Relaxed structures: I-43d Cu15Si4(110) on Fm-3m Cu(100)

2 cells of Cu15Si4(110) on 19 of Cu(100), with [1-1-1] along [01-2]; the film is strained by −2.6% and −4.5% in the plane and +4.3% along its normal. The learned potential PET-MAD placed the film on the substrate, for up to three pairs of terminations. DFT then relaxed up to 6 Å on each side of the interface, with the rest of the substrate held and the rest of the film rigid, and the same atoms of each slab alone.

The interface (253 Cu and 32 Si atoms), relaxed in r2SCAN+rVV10:
285
Lattice="2.5239 7.5718 0 -15.1436 2.5239 0 0 0 40.32" pbc="T T F"
Cu -12.62 2.523 7.4
Cu -10.096 2.523 7.4
Cu -7.572 2.523 7.4
Cu -5.048 2.523 7.4
Cu -2.524 2.523 7.4
Cu 0 2.523 7.4
Cu -12.619 5.047 7.4
Cu -10.096 5.047 7.4
Cu -7.572 5.047 7.4
Cu -5.048 5.047 7.4
Cu -2.524 5.047 7.4
Cu 0 5.047 7.4
Cu -12.619 7.57 7.4
Cu -10.096 7.571 7.4
Cu -7.572 7.571 7.4
Cu -5.048 7.571 7.4
Cu -2.524 7.571 7.4
Cu 0 7.571 7.4
Cu 2.524 7.571 7.4
Cu -6.31 1.261 9.118
Cu -3.787 1.261 9.118
Cu -1.263 1.261 9.118
Cu -13.882 3.784 9.118
Cu -11.358 3.784 9.118
Cu -8.834 3.785 9.118
Cu -6.31 3.784 9.118
Cu -3.787 3.785 9.118
Cu -1.263 3.784 9.118
Cu 1.261 3.785 9.118
Cu -11.358 6.308 9.118
Cu -8.834 6.308 9.118
Cu -6.311 6.308 9.118
Cu -3.787 6.308 9.118
Cu -1.263 6.308 9.118
Cu 1.261 6.308 9.118
Cu -11.358 8.832 9.118
Cu -8.834 8.832 9.118
Cu -6.311 8.832 9.118
Cu 0.001 0.001 10.896
Cu -12.619 2.525 10.896
Cu -10.095 2.525 10.896
Cu -7.571 2.525 10.896
Cu -5.047 2.525 10.896
Cu -2.523 2.525 10.896
Cu 0.001 2.525 10.896
Cu -12.619 5.049 10.896
Cu -10.095 5.049 10.896
Cu -7.571 5.049 10.896
Cu -5.047 5.049 10.896
Cu -2.523 5.049 10.896
Cu 0.001 5.049 10.896
Cu -12.619 7.573 10.896
Cu -10.095 7.573 10.896
Cu -7.571 7.573 10.896
Cu -5.047 7.573 10.896
Cu -2.523 7.573 10.896
Cu 0.001 7.573 10.896
Cu -6.31 1.262 12.65
Cu -3.786 1.262 12.65
Cu -1.262 1.262 12.65
Cu -13.882 3.786 12.65
Cu -11.358 3.786 12.65
Cu -8.834 3.786 12.65
Cu -6.31 3.786 12.65
Cu -3.786 3.786 12.65
Cu -1.262 3.786 12.65
Cu 1.262 3.786 12.65
Cu -11.358 6.31 12.65
Cu -8.834 6.31 12.65
Cu -6.31 6.31 12.65
Cu -3.786 6.31 12.65
Cu -1.262 6.31 12.65
Cu 1.262 6.31 12.65
Cu -11.358 8.834 12.65
Cu -8.834 8.834 12.65
Cu -6.31 8.834 12.65
Cu -0.028 0.022 14.396
Cu -12.607 2.539 14.373
Cu -10.067 2.523 14.414
Cu -7.573 2.522 14.442
Cu -0.037 2.546 14.411
Cu -10.069 5.025 14.39
Cu -7.562 5.031 14.42
Cu -12.626 5.059 14.4
Cu -0.049 5.083 14.424
Cu -5.032 7.545 14.444
Cu -12.632 7.596 14.408
Cu -10.067 7.567 14.374
Cu -7.542 7.556 14.434
Cu -0.035 7.599 14.43
Cu -5.055 2.521 14.498
Cu -2.547 2.549 14.461
Cu -5.026 5.018 14.483
Cu -2.544 5.047 14.5
Cu -2.524 7.553 14.482
Cu -13.902 3.783 16.12
Cu -11.354 3.777 16.138
Cu 1.218 3.833 16.108
Cu -11.284 6.318 16.075
Cu -8.831 8.832 16.116
Cu -11.321 8.877 16.09
Cu -6.359 1.201 16.214
Cu -1.271 1.291 16.221
Cu -8.814 6.249 16.19
Cu -6.28 6.287 16.201
Cu 1.227 6.376 16.161
Cu -6.303 8.882 16.229
Cu -3.76 1.265 16.291
Cu -8.888 3.817 16.294
Cu -6.418 3.803 16.26
Cu -1.254 3.792 16.28
Cu -1.268 6.306 16.319
Cu -3.792 3.76 16.377
Cu -3.767 6.272 16.375
Cu -12.603 5.133 17.675
Cu -12.524 7.64 17.722
Cu -10.033 7.558 17.848
Cu -7.569 7.553 17.832
Cu -15.112 2.537 17.931
Cu -12.697 2.503 17.934
Cu -5.275 2.459 17.888
Cu -10.263 2.531 17.956
Cu 0.174 2.462 18.019
Cu 0.138 5.05 17.994
Cu -5.09 7.621 18.044
Cu -2.335 2.469 18.14
Cu -5.201 5.033 18.086
Cu -2.445 7.609 18.118
Cu 0.029 7.591 18.099
Cu -7.777 2.625 18.171
Cu -2.458 4.938 18.175
Cu -10.202 5.089 18.15
Cu -7.745 5.111 18.218
Cu -4.065 3.427 19.553
Cu -12.275 4.12 19.736
Cu -3.81 6.355 19.682
Cu 1.524 6.375 19.683
Cu -13.041 6.475 19.686
Cu -11.266 8.334 19.726
Cu -6.693 8.727 19.711
Cu -6.37 1.391 19.794
Cu -0.631 3.713 19.869
Cu -1.118 6.21 19.868
Si -6.41 6.286 19.876
Cu -8.696 7.064 19.928
Si -0.312 1.128 20.042
Cu -6.45 3.863 20.039
Si -9.15 9.435 20.063
Cu -9.88 3.507 20.178
Si -4.185 0.93 20.422
Si -10.652 5.841 20.463
Cu -2.255 2.22 20.827
Si -2.664 4.614 20.858
Cu -8.334 5.032 21.22
Si -8.015 2.499 21.264
Cu -5.219 7.696 21.341
Cu -13.656 2.691 21.372
Si 0.731 5.024 21.374
Cu -14.008 5.123 21.376
Cu 0.308 7.471 21.441
Cu -4.962 5.282 21.569
Cu -10.075 7.957 21.779
Cu -4.312 2.969 21.877
Cu -2.654 6.751 21.853
Cu -11.506 4.141 22.012
Cu -7.668 8.991 21.963
Cu -12.195 6.628 22.129
Cu -1.038 3.806 22.337
Cu -6.056 1.437 22.399
Cu -0.474 1.316 22.55
Cu -6.877 6.5 22.556
Cu -6.699 3.822 22.708
Cu -12.949 8.884 22.684
Cu -10.028 5.822 23.016
Cu -3.842 0.758 23.093
Cu -9.27 3.518 23.108
Cu -12.169 2.226 23.327
Cu -3.235 4.766 23.268
Cu -0.454 6.025 23.28
Si -4.45 6.932 23.518
Cu -8.202 1.407 23.574
Si -13.293 4.397 23.569
Cu 0.946 4.062 23.656
Cu -2.416 2.54 23.794
Cu -8.642 7.645 23.842
Si -11.105 7.88 24.003
Si -4.831 2.797 24.137
Si -7.998 5.273 24.208
Si 0.821 7.806 24.204
Cu -5.483 5.07 24.431
Cu -14.359 2.553 24.502
Cu -11.168 4.026 24.623
Cu -2.382 6.54 24.683
Si -10.145 1.901 24.825
Si -1.298 4.374 24.81
Cu -0.241 2.175 24.926
Cu -6.091 1.027 24.996
Cu -12.274 6.084 24.995
Cu -6.539 7.162 25.011
Cu -6.93 3.29 25.215
Cu 1.903 5.814 25.215
Cu -3.436 1.242 25.512
Cu -9.746 6.29 25.512
Cu -3.574 4.074 25.686
Cu -9.884 9.122 25.686
Cu -9.168 3.857 25.904
Cu -0.334 6.381 25.904
Cu -13.179 4.093 26.132
Cu -4.345 6.617 26.132
Cu -8.304 1.506 26.301
Cu 0.53 4.03 26.301
Cu -1.275 0.465 26.602
Cu -7.585 5.513 26.602
Cu -5.123 2.412 26.797
Cu -1.774 2.863 26.81
Cu -11.433 7.46 26.797
Cu -8.084 7.911 26.81
Si -11.095 5.017 27.024
Si -2.261 7.541 27.024
Cu -10.842 2.692 27.188
Cu -2.008 5.216 27.188
Cu -5.413 4.728 27.294
Cu -11.723 9.776 27.294
Si -7.355 3.273 27.604
Si 1.479 5.797 27.604
Si 0.24 2.005 27.699
Si -6.069 7.053 27.699
Cu -12.973 6.008 28.071
Cu -4.139 8.532 28.071
Cu -3.318 1.444 28.193
Cu -9.628 6.492 28.193
Si -3.512 3.768 28.293
Si -9.822 8.816 28.293
Cu -12.649 3.665 28.471
Cu -9.378 4.148 28.494
Cu -3.815 6.189 28.471
Cu -0.544 6.672 28.494
Cu -8.843 1.721 28.74
Cu -0.009 4.245 28.74
Cu -0.688 0.222 29.062
Cu -6.998 5.27 29.062
Cu -5.696 2.915 29.254
Cu -12.006 7.963 29.254
Cu -1.509 2.541 29.411
Cu -7.819 7.589 29.411
Cu -11.248 5.264 29.742
Cu -2.414 7.788 29.742
Cu -10.93 2.531 29.781
Cu -2.096 5.055 29.781
Cu -14.292 4.645 30.017
Cu -5.458 7.169 30.017
Cu -13.461 2.345 30.319
Cu -7.924 3.363 30.264
Cu -4.627 4.869 30.319
Cu 0.91 5.886 30.264
Si -2.62 0.525 30.475
Cu -3.653 2.638 30.472
Si -8.93 5.573 30.475
Cu -9.962 7.686 30.472
Cu -6.709 1.355 31.107
Cu -13.019 6.403 31.107
Si -0.402 4.062 31.278
Si -6.712 9.11 31.278
Cu -0.461 0.163 31.554
Cu -6.771 5.211 31.554
Cu -9.999 3.758 31.735
Si -12.347 4.161 31.71
Cu -1.165 6.282 31.735
Si -3.513 6.685 31.71
Si -5.44 3.19 31.914
Si -11.749 8.238 31.914
Cu -1.729 2.223 31.951
Cu -2.759 4.397 32.045
Cu -8.039 7.27 31.951
Cu -9.069 9.445 32.045
Cu -4.464 1.009 32.105
Cu -10.773 6.057 32.105
Cu 0.641 2.343 32.469
Cu -5.669 7.391 32.469
Cu -7.727 2.988 32.627
Cu 1.107 5.512 32.627
Cu -13.689 2.657 32.957
Cu -4.855 5.181 32.957
Cu -8.634 5.23 33.056
Cu 0.2 7.754 33.056

The strained slab of I-43d Cu15Si4(110) alone (120 Cu and 32 Si atoms), relaxed in r2SCAN+rVV10:
152
Lattice="2.5239 7.5718 0 -15.1436 2.5239 0 0 0 26.88" pbc="T T F"
Cu -4.668 3.124 6.704
Cu -10.975 8.169 6.703
Cu -12.279 4.158 6.81
Cu -3.449 6.683 6.811
Cu -6.53 1.573 6.859
Cu -0.469 3.615 6.912
Cu -12.839 6.619 6.856
Cu -6.777 8.665 6.912
Cu -2.407 2.087 7.004
Cu -8.713 7.134 6.998
Si -0.246 1.278 7.193
Cu -6.848 4.04 7.18
Si -6.553 6.327 7.191
Cu 1.991 6.562 7.18
Si -2.768 4.429 7.262
Si -9.075 9.476 7.26
Cu -9.901 3.53 7.368
Cu -1.07 6.053 7.369
Si -4.385 0.815 7.508
Si -10.694 5.862 7.505
Cu -13.676 2.623 8.313
Cu -4.844 5.149 8.316
Si -8.071 2.491 8.39
Si 0.763 5.014 8.387
Cu -13.914 5.139 8.439
Cu -5.081 7.664 8.44
Cu -8.518 5.218 8.511
Cu 0.317 7.738 8.508
Cu -3.793 2.858 8.922
Cu -10.095 7.902 8.92
Cu -11.532 4.137 9.12
Cu -2.7 6.663 9.121
Cu -1.347 3.962 9.209
Cu -7.656 9.012 9.21
Cu -5.935 1.585 9.391
Cu -12.243 6.635 9.386
Cu -0.399 1.401 9.696
Cu -6.71 6.451 9.696
Cu -6.695 3.894 9.789
Cu 2.136 6.417 9.791
Cu -3.861 0.752 10.244
Cu -10.173 5.799 10.246
Cu -9.276 3.528 10.273
Cu -0.444 6.052 10.271
Cu -12.247 2.21 10.374
Cu -3.412 4.735 10.375
Cu -8.088 1.445 10.648
Cu 0.748 3.97 10.645
Si -13.299 4.394 10.674
Si -4.465 6.918 10.676
Cu -2.354 2.564 10.94
Cu -8.664 7.611 10.94
Si -4.825 2.845 11.159
Si -11.135 7.893 11.156
Si -8.018 5.304 11.295
Si 0.815 7.828 11.295
Cu -14.373 2.556 11.64
Cu -5.539 5.08 11.64
Cu -11.227 3.962 11.776
Cu -2.392 6.488 11.776
Si -10.136 1.881 11.882
Si -1.302 4.405 11.881
Cu -6.026 1.037 12.059
Cu -0.242 2.161 12.095
Cu -12.335 6.085 12.058
Cu -6.552 7.208 12.097
Cu -6.947 3.3 12.313
Cu 1.886 5.824 12.313
Cu -3.453 1.251 12.611
Cu -9.763 6.299 12.611
Cu -3.591 4.084 12.785
Cu -9.901 9.132 12.785
Cu -9.185 3.867 13.003
Cu -0.351 6.391 13.003
Cu -13.196 4.102 13.231
Cu -4.362 6.626 13.231
Cu -8.321 1.516 13.399
Cu 0.513 4.04 13.399
Cu -1.292 0.475 13.701
Cu -7.602 5.523 13.701
Cu -5.14 2.421 13.895
Cu -1.791 2.872 13.909
Cu -11.45 7.469 13.895
Cu -8.101 7.92 13.909
Si -11.112 5.026 14.123
Si -2.278 7.55 14.123
Cu -10.859 2.701 14.287
Cu -2.025 5.225 14.287
Cu -5.43 4.738 14.393
Cu -11.74 9.786 14.393
Si -7.372 3.283 14.703
Si 1.462 5.807 14.703
Si 0.223 2.015 14.797
Si -6.087 7.062 14.797
Cu -12.99 6.017 15.17
Cu -4.156 8.541 15.17
Cu -3.335 1.453 15.292
Cu -9.645 6.501 15.292
Si -3.529 3.777 15.392
Si -9.839 8.825 15.392
Cu -12.666 3.674 15.569
Cu -9.395 4.157 15.593
Cu -3.832 6.198 15.569
Cu -0.561 6.681 15.593
Cu -8.86 1.73 15.838
Cu -0.026 4.254 15.838
Cu -0.705 0.232 16.161
Cu -7.015 5.28 16.161
Cu -5.713 2.925 16.352
Cu -12.023 7.973 16.352
Cu -1.526 2.55 16.51
Cu -7.836 7.598 16.51
Cu -11.265 5.274 16.84
Cu -2.431 7.798 16.84
Cu -10.947 2.54 16.88
Cu -2.114 5.064 16.88
Cu -14.309 4.655 17.116
Cu -5.476 7.179 17.116
Cu -13.478 2.354 17.418
Cu -7.941 3.372 17.362
Cu -4.644 4.878 17.418
Cu 0.893 5.896 17.362
Si -2.637 0.534 17.574
Cu -3.67 2.647 17.571
Si -8.947 5.582 17.574
Cu -9.98 7.695 17.571
Cu -6.726 1.365 18.206
Cu -13.036 6.412 18.206
Si -9.253 1.548 18.377
Si -0.419 4.072 18.377
Cu -0.478 0.172 18.653
Cu -6.788 5.22 18.653
Cu -10.016 3.767 18.834
Si -12.364 4.17 18.808
Cu -1.182 6.291 18.834
Si -3.53 6.694 18.808
Si -5.457 3.2 19.013
Si -11.767 8.247 19.013
Cu -1.746 2.232 19.05
Cu -2.777 4.406 19.144
Cu -8.056 7.28 19.05
Cu -9.086 9.454 19.144
Cu -4.481 1.019 19.204
Cu -10.79 6.066 19.204
Cu 0.624 2.352 19.568
Cu -5.686 7.4 19.568
Cu -7.744 2.998 19.726
Cu 1.089 5.522 19.726
Cu -13.706 2.667 20.056
Cu -4.872 5.191 20.056
Cu -8.651 5.239 20.154
Cu 0.183 7.763 20.154
